Relaxed structures from a DFT study of F on N's site in free-standing monolayer h-BN

They can include metastable forms and reference structures, such as a clean host or a free molecule. Learned potentials proposed many of the starting structures, and made any amorphous part.

A slab (B81FN80, charge +2), relaxed in rev-vdW-DF2:
162
Lattice="22.5838 0 0 -11.2919 19.5581 0 0 0 16" pbc="T T F"
B 7.54 0.002 0.039
B 10.041 0.002 0.041
B 12.543 0.002 0.04
B 15.043 0.002 0.037
N 2.53 1.439 0.025
N 5.033 1.45 0.032
N 17.551 1.45 0.028
N 20.054 1.439 0.021
F -0.001 1.45 0.022
N 7.535 1.451 0.036
N 10.039 1.45 0.038
N 12.544 1.45 0.037
N 15.049 1.451 0.034
B 3.822 2.191 0.028
B 6.3 2.182 0.034
B 8.794 2.178 0.036
B 11.292 2.177 0.036
B 13.79 2.178 0.035
B 16.284 2.182 0.03
B 18.762 2.191 0.024
B 1.456 2.29 0.023
B 21.128 2.289 0.021
N -1.257 3.645 0.022
N 1.257 3.645 0.024
N 3.776 3.629 0.029
N 6.282 3.626 0.033
N 8.787 3.625 0.035
N 11.292 3.624 0.035
N 13.797 3.624 0.034
N 16.302 3.626 0.03
N 18.808 3.629 0.025
B 0 4.39 0.026
B 2.554 4.388 0.028
B 5.047 4.363 0.032
B 7.544 4.355 0.035
B 10.042 4.351 0.036
B 12.542 4.351 0.035
B 15.04 4.355 0.033
B 17.537 4.363 0.029
B 20.03 4.388 0.025
N -2.517 5.807 0.031
N 0 5.801 0.031
N 2.518 5.807 0.033
N 5.027 5.801 0.035
N 7.533 5.798 0.037
N 10.039 5.797 0.037
N 12.545 5.797 0.036
N 15.051 5.798 0.035
N 17.557 5.801 0.032
B -1.265 6.542 0.034
B 1.265 6.542 0.035
B 3.785 6.538 0.037
B 6.288 6.529 0.038
B 8.79 6.524 0.038
B 11.292 6.522 0.038
B 13.794 6.524 0.037
B 16.296 6.529 0.036
B 18.799 6.538 0.034
N -3.769 7.973 0.04
N -1.257 7.971 0.04
N 1.257 7.971 0.041
N 3.769 7.974 0.042
N 6.278 7.971 0.042
N 8.785 7.969 0.041
N 11.292 7.968 0.04
N 13.799 7.969 0.04
N 16.306 7.971 0.04
B -2.517 8.703 0.043
B 0 8.703 0.044
B 2.517 8.703 0.044
B 5.029 8.7 0.044
B 7.535 8.694 0.043
B 10.04 8.691 0.042
B 12.544 8.691 0.041
B 15.049 8.694 0.042
B 17.555 8.7 0.042
N -5.021 10.142 0.046
N -2.511 10.142 0.048
N 0 10.141 0.049
N 2.511 10.142 0.049
N 5.021 10.142 0.047
N 7.53 10.14 0.046
N 10.038 10.139 0.044
N 12.546 10.139 0.044
N 15.054 10.14 0.045
B -3.768 10.868 0.049
B -1.256 10.87 0.05
B 3.768 10.868 0.049
B 6.277 10.864 0.047
B 8.784 10.859 0.046
B 11.292 10.857 0.045
B 13.799 10.859 0.045
B 16.307 10.863 0.047
N -6.274 12.312 0.049
N 6.273 12.312 0.049
N 8.783 12.309 0.046
N 11.292 12.308 0.045
N 13.801 12.309 0.046
B -5.018 13.034 0.05
B 5.018 13.034 0.05
B 7.527 13.026 0.047
B 10.037 13.021 0.045
B 12.547 13.021 0.045
B 15.057 13.026 0.047
N -7.526 14.48 0.046
N -5.019 14.486 0.049
N 5.019 14.486 0.048
N 7.526 14.48 0.045
N 10.036 14.478 0.042
N 12.547 14.478 0.042
B -6.268 15.2 0.046
B -3.761 15.208 0.049
B 3.761 15.208 0.048
B 6.268 15.2 0.045
B 8.776 15.184 0.041
B 11.292 15.179 0.039
B 13.807 15.184 0.042
N -8.776 16.647 0.037
N 8.776 16.647 0.036
N 11.292 16.647 0.034
N -6.272 16.658 0.043
N -3.764 16.661 0.047
N -1.255 16.661 0.048
N 1.255 16.661 0.048
N 3.764 16.661 0.045
N 6.272 16.658 0.041
B 10.023 17.325 0.032
B 12.56 17.325 0.033
B -7.514 17.365 0.038
B -5.009 17.38 0.043
B -2.505 17.384 0.046
B 0 17.385 0.046
B 2.505 17.384 0.045
B 5.009 17.38 0.041
B 7.514 17.365 0.036
N -10.019 18.82 0.027
N -7.523 18.831 0.034
N -5.015 18.834 0.039
N -2.508 18.835 0.042
N 0 18.835 0.042
N 2.508 18.835 0.04
N 5.015 18.834 0.036
N 7.523 18.831 0.03
N 10.018 18.82 0.025
B 11.292 19.323 0.025
B -8.745 19.536 0.028
B 8.745 19.536 0.025
B -6.249 19.556 0.035
B 6.249 19.556 0.031
B 1.256 10.87 0.05
N -3.765 12.314 0.051
N -1.255 12.314 0.052
N 1.255 12.314 0.053
N 3.765 12.314 0.051
B -2.51 13.039 0.052
B 0 13.04 0.053
B 2.51 13.039 0.052
N -2.51 14.487 0.052
N 0 14.488 0.052
N 2.51 14.487 0.051
B -1.254 15.211 0.051
B 1.254 15.211 0.051

A slab (B81FN80, charge +1, net moment 1 μB), relaxed in rev-vdW-DF2:
162
Lattice="22.5838 0 0 -11.2919 19.5581 0 0 0 16" pbc="T T F"
B 15.042 -0.001 7.147
N 15.05 1.448 7.145
N 17.554 1.444 7.144
B 16.294 2.176 7.149
N 7.524 14.483 7.149
N 6.265 16.654 7.143
N 8.773 16.653 7.148
B 5.006 17.378 7.147
B 7.511 17.367 7.139
N 5.009 18.83 7.141
N 7.511 18.824 7.133
B 6.25 19.552 7.137
B 10.036 0.002 7.249
B 12.54 0.001 7.179
N 12.544 1.45 7.175
N 20.056 1.427 7.177
N 10.038 1.451 7.242
B 11.291 2.176 7.205
B 13.794 2.176 7.159
B 18.783 2.177 7.176
B 21.205 2.204 7.246
N 11.295 3.624 7.202
N 13.803 3.623 7.164
N 16.312 3.621 7.165
N 18.827 3.614 7.213
B 12.547 4.35 7.183
B 15.053 4.35 7.171
B 17.56 4.349 7.201
B 10.043 4.351 7.231
N 10.043 5.799 7.223
N 12.551 5.797 7.19
N 15.06 5.795 7.191
N 17.571 5.79 7.232
B 8.791 6.524 7.24
B 11.297 6.523 7.202
B 13.803 6.522 7.194
B 16.311 6.521 7.22
N 8.789 7.972 7.218
N 11.297 7.971 7.198
N 13.805 7.97 7.208
N 16.314 7.966 7.244
B 7.535 8.695 7.222
B 10.043 8.695 7.198
B 12.55 8.695 7.203
B 15.058 8.694 7.233
N 5.021 10.141 7.23
N 7.532 10.143 7.192
N 10.041 10.144 7.183
N 12.55 10.144 7.207
N 15.058 10.142 7.25
B 3.765 10.863 7.238
B 6.276 10.864 7.195
B 8.786 10.864 7.176
B 11.295 10.866 7.191
B 13.803 10.867 7.234
N 3.762 12.311 7.205
N 6.273 12.312 7.169
N 8.785 12.315 7.159
N 11.294 12.318 7.189
N 13.801 12.319 7.248
B 2.506 13.034 7.216
B 5.016 13.033 7.176
B 7.526 13.031 7.157
B 10.039 13.034 7.17
B 12.548 13.038 7.224
N -0.004 14.485 7.245
N 2.505 14.484 7.193
N 5.014 14.483 7.161
N 10.038 14.489 7.168
N 12.545 14.495 7.239
B 1.249 15.209 7.21
B 3.757 15.206 7.169
B 6.266 15.201 7.15
B 8.777 15.196 7.152
B 11.292 15.206 7.206
N 1.249 16.659 7.194
N 3.757 16.657 7.158
N 11.289 16.671 7.22
B -0.005 17.384 7.221
B 2.501 17.382 7.168
B 10.022 17.351 7.181
N -0.004 18.834 7.212
N 2.503 18.832 7.159
N 10.009 18.828 7.18
B 11.257 19.435 7.25
B 8.742 19.535 7.153
B 7.531 0.005 7.336
N 7.533 1.453 7.328
B 8.789 2.178 7.279
N 8.789 3.626 7.269
B 20.074 4.342 7.291
B 7.541 4.354 7.302
N -2.498 5.777 7.32
N 7.537 5.8 7.281
B -3.761 6.514 7.281
B 6.286 6.527 7.299
N -3.759 7.958 7.295
N -1.249 7.955 7.347
N 3.771 7.971 7.32
N 6.28 7.972 7.261
B -5.016 8.69 7.276
B -2.506 8.687 7.32
B 0.004 8.689 7.349
B 2.515 8.693 7.326
B 5.026 8.696 7.27
N -5.017 10.138 7.291
N -2.508 10.134 7.316
N 0.001 10.134 7.318
N 2.51 10.138 7.282
B -6.272 10.866 7.278
B -3.764 10.863 7.307
B -1.255 10.862 7.311
B 1.255 10.862 7.286
N -6.275 12.317 7.295
N -3.766 12.313 7.312
N -1.257 12.31 7.294
N 1.252 12.31 7.254
B -7.529 13.042 7.283
B -5.02 13.04 7.313
B -2.512 13.037 7.303
B -0.003 13.036 7.265
N -7.534 14.497 7.307
N -5.025 14.492 7.327
N -2.514 14.487 7.3
B -8.786 15.217 7.292
B -6.277 15.218 7.333
B -3.767 15.214 7.321
B -1.259 15.211 7.269
N -8.792 16.679 7.332
N -3.77 16.665 7.331
N -1.26 16.661 7.261
B -2.512 17.387 7.297
B 12.543 17.387 7.3
N -2.512 18.836 7.295
B 5.027 0.01 7.434
N 5.03 1.458 7.434
B 6.289 2.183 7.37
N -1.22 3.587 7.36
N 6.285 3.629 7.359
B 5.041 4.359 7.408
N 0.011 5.777 7.448
N 2.523 5.801 7.436
N 5.031 5.802 7.359
B -1.245 6.512 7.368
B 1.268 6.522 7.43
B 3.78 6.529 7.369
N 1.259 7.962 7.373
N -6.282 16.672 7.361
B -7.53 17.397 7.38
B -5.02 17.39 7.362
N -5.021 18.841 7.382
N -10.05 18.881 7.367
B 2.524 0.031 7.544
B 3.8 2.191 7.55
N 3.785 3.634 7.519
B 0.034 4.344 7.538
N -7.538 18.852 7.456
B 2.543 4.369 7.551
N 2.542 1.467 7.739
N 1.286 3.642 7.737
B 1.404 2.26 8.087
F 0.417 1.69 8.867

A slab (B81FN80), relaxed in rev-vdW-DF2:
162
Lattice="22.5838 0 0 -11.2919 19.5581 0 0 0 16" pbc="T T F"
N 15.055 1.442 6.934
N 17.564 1.434 6.927
N 20.076 1.41 6.948
B 13.803 2.17 6.949
B 16.313 2.162 6.939
N 5.007 14.479 6.936
N 7.522 14.49 6.934
B 3.75 15.202 6.937
B 6.261 15.203 6.925
B 8.775 15.22 6.94
N 6.255 16.649 6.909
N 3.748 16.651 6.925
N 8.769 16.667 6.928
B 2.494 17.378 6.937
B 5.001 17.375 6.912
B 7.506 17.37 6.909
N 2.496 18.828 6.935
N 4.999 18.823 6.909
N 7.494 18.814 6.9
N 10.005 18.854 6.948
B 6.25 19.546 6.909
B 8.734 19.53 6.922
B 3.75 19.552 6.925
B 10.029 0.001 6.994
B 22.449 0.164 7.033
N 12.546 1.447 6.957
N 10.039 1.451 6.997
B 21.404 1.975 7.033
B 18.828 2.147 6.956
B 8.788 2.179 7.028
B 11.295 2.175 6.978
N 8.795 3.628 7.029
N 11.302 3.624 6.982
N 13.812 3.62 6.959
N 16.328 3.61 6.959
N 18.852 3.586 6.993
B 12.559 4.347 6.972
B 15.072 4.339 6.964
B 17.593 4.323 6.984
B 10.05 4.352 7.003
N 10.052 5.802 7
N 12.561 5.797 6.977
N 15.073 5.789 6.977
N 17.589 5.77 7.004
B -3.729 6.472 7.033
B 8.798 6.528 7.016
B 11.306 6.525 6.986
B 13.817 6.519 6.978
B 16.332 6.506 6.993
N -3.745 7.932 7.029
N 6.285 7.976 7.03
N 8.796 7.977 7.001
N 11.305 7.976 6.984
N 13.815 7.97 6.983
N 16.325 7.957 7
B -5.001 8.673 7.013
B -2.497 8.664 7.036
B 5.026 8.694 7.03
B 7.539 8.7 7.004
B 10.05 8.702 6.986
B 12.559 8.7 6.982
B 15.07 8.692 6.993
N -5.014 10.13 7.013
N -2.508 10.12 7.024
N -0.002 10.122 7.029
N 2.507 10.13 7.019
N 5.021 10.142 6.999
N 7.535 10.149 6.983
N 15.062 10.145 6.997
N 10.046 10.153 6.977
N 12.555 10.152 6.983
B -1.257 10.85 7.019
B -6.268 10.868 7.007
B -3.761 10.855 7.017
B 1.25 10.852 7.013
B 3.761 10.858 6.996
B 6.276 10.867 6.98
B 8.79 10.875 6.973
B 11.3 10.88 6.978
B 13.808 10.878 6.993
N -6.281 12.325 7.013
N -3.772 12.31 7.014
N -1.263 12.303 7.005
N 1.246 12.303 6.99
N 3.757 12.307 6.971
N 6.272 12.315 6.959
N 8.786 12.325 6.96
N 11.295 12.332 6.977
N 13.799 12.333 7
B -5.026 13.046 7.016
B -2.518 13.034 7.007
B -0.01 13.029 6.991
B 2.5 13.029 6.972
B 5.012 13.032 6.955
B 7.526 13.042 6.951
B -7.536 13.064 7.013
B 10.039 13.056 6.965
B 12.545 13.064 6.993
N -7.55 14.522 7.028
N -5.036 14.5 7.023
N -2.524 14.486 7.004
N -0.013 14.48 6.98
N 2.496 14.478 6.955
N 10.036 14.508 6.959
N 12.537 14.521 7.003
B -6.292 15.237 7.035
B -3.779 15.218 7.018
B -1.268 15.208 6.991
B 1.241 15.204 6.962
B 11.285 15.248 6.984
B -8.806 15.266 7.032
N -3.782 16.669 7.027
N -1.269 16.659 6.989
N 1.24 16.654 6.954
N 11.277 16.707 6.993
B -2.524 17.388 7.011
B -0.014 17.382 6.971
B 10.019 17.406 6.956
N -2.52 18.838 7.017
N -0.01 18.832 6.97
B 1.245 19.555 6.953
B 7.518 0.008 7.055
N 7.532 1.456 7.061
B 6.284 2.185 7.121
N -1.171 3.47 7.126
N 6.292 3.633 7.127
B -2.444 4.252 7.059
B 7.544 4.356 7.067
N -2.47 5.722 7.068
N 5.038 5.805 7.128
N 7.544 5.804 7.052
B -1.231 6.471 7.093
B 3.78 6.523 7.122
B 6.289 6.529 7.068
N -1.243 7.929 7.059
N 1.259 7.946 7.089
N 3.773 7.968 7.063
B 0.004 8.668 7.059
B 2.511 8.68 7.057
N -8.827 16.731 7.067
N -6.301 16.69 7.057
B -7.558 17.43 7.092
B -5.038 17.4 7.058
B -10.086 17.489 7.058
N -5.035 18.848 7.087
N -10.126 18.982 7.125
B 5.003 0.02 7.155
N 5.029 1.466 7.183
B 5.043 4.36 7.192
N 0.019 5.741 7.173
N 2.529 5.796 7.184
B 1.264 6.495 7.156
N -7.565 18.877 7.171
B 2.474 0.064 7.301
B 3.794 2.195 7.346
N 3.798 3.641 7.329
B 0.038 4.284 7.301
B 2.543 4.362 7.347
N 2.552 1.482 7.562
N 1.305 3.642 7.562
B 1.443 2.282 8.029
F 0.722 1.865 9.1

A slab (B81FN80, charge -1, net moment 1 μB), relaxed in rev-vdW-DF2:
162
Lattice="22.5838 0 0 -11.2919 19.5581 0 0 0 16" pbc="T T F"
N -2.49 5.805 6.843
N 2.49 5.805 6.843
N 0 5.853 6.793
B -1.252 6.55 6.803
B 1.252 6.55 6.803
N -3.756 7.974 6.846
N -1.255 8.002 6.793
N 1.255 8.002 6.793
N 3.756 7.974 6.845
B -2.508 8.711 6.822
B 0 8.719 6.796
B 2.508 8.711 6.822
N -2.511 10.162 6.836
N 0 10.17 6.815
N 2.511 10.162 6.836
B -1.256 10.887 6.838
B 1.256 10.887 6.838
N -1.205 3.646 6.899
N 1.205 3.646 6.9
B -2.453 4.339 6.899
B 2.453 4.339 6.899
B 0 4.411 6.852
N 4.993 5.783 6.907
N 17.591 5.783 6.908
B -3.741 6.516 6.863
B 3.741 6.516 6.863
B 6.248 6.502 6.919
B 16.335 6.502 6.92
N 6.262 7.957 6.901
N 8.775 7.951 6.938
N 13.808 7.951 6.939
N 16.322 7.957 6.901
B -5.01 8.689 6.875
B 5.01 8.689 6.874
B 7.518 8.677 6.92
B 10.033 8.673 6.947
B 12.55 8.673 6.947
B 15.066 8.677 6.921
N -5.016 10.143 6.881
N 5.016 10.143 6.881
N 7.524 10.129 6.924
N 15.06 10.129 6.924
B -6.271 10.861 6.913
B -3.765 10.877 6.87
B 3.765 10.877 6.87
B 6.271 10.861 6.913
N -6.274 12.312 6.937
N -3.767 12.327 6.898
N -1.256 12.336 6.873
N 1.256 12.336 6.873
N 3.767 12.327 6.898
N 6.274 12.312 6.937
B -5.024 13.047 6.935
B 5.024 13.047 6.935
B -2.513 13.055 6.903
B 0 13.058 6.891
B 2.513 13.055 6.903
N -2.515 14.503 6.941
N 0 14.506 6.93
N 2.515 14.503 6.941
B 7.493 0.002 7.039
B 10.026 0.003 7.023
B 12.558 0.003 7.024
B 15.091 0.003 7.04
N 7.482 1.449 7.035
N 10.023 1.449 7.024
N 12.56 1.449 7.025
N 15.101 1.449 7.036
B -0.946 2.185 7.011
B 0.947 2.185 7.011
B 3.614 2.152 7.047
B 6.199 2.162 7.032
B 8.75 2.165 7.021
B 11.292 2.165 7.018
B 13.833 2.165 7.022
B 16.385 2.162 7.033
B 18.97 2.152 7.048
N 3.705 3.607 6.96
N 6.232 3.61 6.992
N 8.762 3.612 7.001
N 11.292 3.613 7.003
N 13.822 3.612 7.002
N 16.352 3.61 6.993
N 18.879 3.607 6.961
B 4.963 4.324 6.952
B 7.494 4.328 6.981
B 10.026 4.33 6.991
B 12.558 4.33 6.992
B 15.09 4.328 6.982
B 17.621 4.324 6.953
N 7.509 5.78 6.95
N 10.031 5.779 6.97
N 12.553 5.779 6.97
N 15.075 5.78 6.951
B 8.769 6.5 6.952
B 11.292 6.5 6.964
B 13.815 6.5 6.953
N 11.292 7.95 6.952
N 10.035 10.123 6.953
N 12.549 10.123 6.953
B 11.292 10.847 6.969
B 8.78 10.85 6.95
B 13.804 10.85 6.95
N 8.781 12.299 6.977
N 11.292 12.294 7.003
N 13.802 12.299 6.977
B 7.53 13.032 6.976
B 10.037 13.021 7.021
B 12.547 13.021 7.021
B 15.054 13.032 6.976
N -7.532 14.479 7.018
N -5.027 14.495 6.972
N 5.027 14.495 6.972
N 7.532 14.479 7.018
B -6.285 15.219 7.018
B -3.774 15.225 6.974
B -1.259 15.228 6.952
B 1.259 15.228 6.952
B 3.774 15.225 6.974
B 6.285 15.219 7.019
N -3.779 16.672 7.008
N -1.26 16.675 6.986
N 1.26 16.675 6.986
N 3.779 16.672 7.009
B -5.043 17.395 7.045
B -2.523 17.396 7.007
B 0 17.396 6.997
B 2.523 17.396 7.007
B 5.043 17.395 7.046
N -2.528 18.842 7.025
N 0 18.843 7.017
N 2.528 18.842 7.026
B 4.959 0.003 7.094
B 17.625 0.003 7.096
N 2.319 1.442 7.119
N 4.926 1.448 7.067
N 17.658 1.448 7.069
N 20.265 1.442 7.119
N 10.037 14.464 7.088
N 12.546 14.464 7.088
B 8.788 15.2 7.085
B 13.795 15.2 7.085
N -6.293 16.666 7.065
N 6.293 16.666 7.066
B -7.555 17.393 7.139
B 7.555 17.393 7.139
N -5.057 18.841 7.057
N 5.057 18.841 7.058
B 11.292 15.187 7.161
N -8.792 16.641 7.157
N 8.792 16.641 7.157
N -7.582 18.839 7.173
N 7.582 18.839 7.174
B 2.432 0.01 7.301
B 20.152 0.01 7.301
N 11.292 16.618 7.312
B 10.042 17.354 7.332
B 12.542 17.354 7.332
N -10.045 18.774 7.558
N 10.045 18.774 7.558
B 11.292 19.328 8.051
F 0 0.476 9.207
